Relaxed point defects in As5Al3CdPb (R3m)

Each is one defect in a periodic cell, named by the atoms that it adds and removes. Nearby atoms may have rearranged, and its site needn't be the most stable one. Unless it was free, the lattice is the bulk crystal's, which may come from another functional.

One Cd vacancy (Al21As35Cd6Pb7), relaxed in r2SCAN:
69
Lattice="10.4618 -3.6241 0 -8.3695 -7.2482 0 -18.8313 -15.7044 -16.9157" pbc="T T T"
As -23.013 -22.963 -16.5
As -14.652 -22.963 -16.508
As -18.839 -22.944 -16.494
As -20.942 -19.334 -16.511
As -16.747 -19.332 -16.508
As -12.555 -19.331 -16.528
As -8.38 -19.336 -16.525
Al -14.654 -22.965 -14.126
Al -20.935 -19.335 -14.122
Al -16.742 -19.329 -14.126
Al -12.548 -19.334 -14.14
Al -8.371 -19.333 -14.137
Al -14.641 -15.719 -14.115
Al -10.46 -15.697 -14.111
As -14.647 -20.542 -13.359
As -18.838 -20.522 -13.322
As -10.463 -20.544 -13.347
As -16.739 -16.916 -13.343
As -12.537 -16.924 -13.326
As -8.375 -16.917 -13.34
As -14.662 -13.307 -13.325
As -10.465 -20.54 -10.871
As -16.75 -16.917 -10.868
As -8.377 -16.924 -10.865
As -6.283 -13.295 -10.883
As -12.54 -16.931 -10.844
As -14.672 -13.308 -10.842
As -10.47 -13.267 -10.839
Al -14.656 -18.125 -10.127
Al -12.56 -14.504 -10.127
Al -8.377 -14.505 -10.128
Al -4.188 -14.5 -10.13
Al -10.444 -18.144 -10.01
Al -16.771 -14.517 -10.015
Al -10.469 -10.845 -10.006
As -4.159 -14.618 -7.735
As -12.524 -14.48 -7.73
As -8.458 -14.406 -7.734
As -6.134 -10.776 -7.735
As -1.576 -11.222 -7.646
As -10.372 -10.238 -7.643
As -8.914 -7.483 -7.643
Cd -6.463 -8.259 -7.151
Cd -6.362 -15.824 -7.133
Cd -3.998 -12.093 -7.134
Cd -12.28 -11.97 -7.148
Cd -8.406 -11.897 -7.131
Cd -2.105 -8.705 -7.15
Al -4.196 -14.518 -4.978
Al -6.264 -10.873 -4.977
Al -2.011 -10.936 -4.996
Al -10.457 -10.767 -4.994
Al -8.47 -7.298 -4.995
Al -4.191 -7.253 -4.972
Al -0.018 -7.236 -4.976
As -8.381 -12.063 -4.286
As -4.171 -12.09 -4.288
As -2.1 -8.484 -4.295
As 2.072 -8.474 -4.287
As -6.303 -8.447 -4.294
As -4.169 -4.825 -4.297
As -0.006 -12.082 -4.08
Pb -4.197 -9.668 -1
Pb -0.004 -9.653 -1.01
Pb -6.273 -6.05 -0.994
Pb -2.097 -6.047 -0.995
Pb 2.084 -6.046 -0.988
Pb 6.268 -6.046 -1.015
Pb -0.017 -2.427 -1.008
